Relaxed crystal structures

NaUO2Br2 (Amm2), relaxed in r2SCAN+U:
{"group": "Amm2", "cell": {"a": 4.13, "b": 4.141, "c": 17.987}, "sites": [["Na", "2a", 0, 0, 0], ["U", "2b", 0.5, 0, 0.2733], ["O", "2a", 0, 0, 0.2768], ["O", "2b", 0.5, 0, 0.7774], ["Br", "2b", 0.5, 0, 0.1154], ["Br", "2b", 0.5, 0, 0.4368]]}

BiUO4 (R-3m), relaxed in r2SCAN+U:
{"group": "R-3m", "cell": {"a": 3.922, "c": 18.445}, "sites": [["U", "3a", 0, 0, 0], ["Bi", "3b", 0, 0, 0.5], ["O", "6c", 0, 0, 0.1162], ["O", "6c", 0, 0, 0.3659]]}

LuUO4 (R-3m), relaxed in r2SCAN+U:
{"group": "R-3m", "cell": {"a": 3.846, "c": 17.599}, "sites": [["U", "3a", 0, 0, 0], ["Lu", "3b", 0, 0, 0.5], ["O", "6c", 0, 0, 0.121], ["O", "6c", 0, 0, 0.37]]}

UOCl (P4/nmm), relaxed in r2SCAN+U:
{"group": "P4/nmm", "origin": 1, "cell": {"a": 4.047, "c": 6.912}, "sites": [["U", "2c", 0, 0.5, 0.1808], ["O", "2a", 0, 0, 0], ["Cl", "2c", 0, 0.5, 0.6326]]}

U2O3 (P-3m1), relaxed in r2SCAN+U:
{"group": "P-3m1", "cell": {"a": 3.803, "c": 6.225}, "sites": [["U", "2d", "1/3", "2/3", 0.2467], ["O", "2d", "1/3", "2/3", 0.6442], ["O", "1a", 0, 0, 0]]}

UHfO4 (R-3m), relaxed in r2SCAN+U:
{"group": "R-3m", "cell": {"a": 3.749, "c": 18.105}, "sites": [["U", "3a", 0, 0, 0], ["Hf", "3b", 0, 0, 0.5], ["O", "6c", 0, 0, 0.1311], ["O", "6c", 0, 0, 0.3807]]}

UO2 (Cmc21), relaxed in r2SCAN+U:
{"group": "Cmc2_1", "cell": {"a": 3.706, "b": 6.593, "c": 6.792}, "sites": [["U", "4a", 0, 0.3383, 0.25], ["O", "4a", 0, 0.0037, 0.1386], ["O", "4a", 0, 0.6738, 0.3827]]}

UTaO4 (R-3m), relaxed in r2SCAN+U:
{"group": "R-3m", "cell": {"a": 3.768, "c": 17.66}, "sites": [["U", "3a", 0, 0, 0], ["Ta", "3b", 0, 0, 0.5], ["O", "6c", 0, 0, 0.1421], ["O", "6c", 0, 0, 0.3864]]}

UO2 (Fm-3m), relaxed in HSE06:
{"group": "Fm-3m", "cell": {"a": 5.458}, "sites": [["U", "4a", 0, 0, 0], ["O", "8c", 0.25, 0.25, 0.25]]}
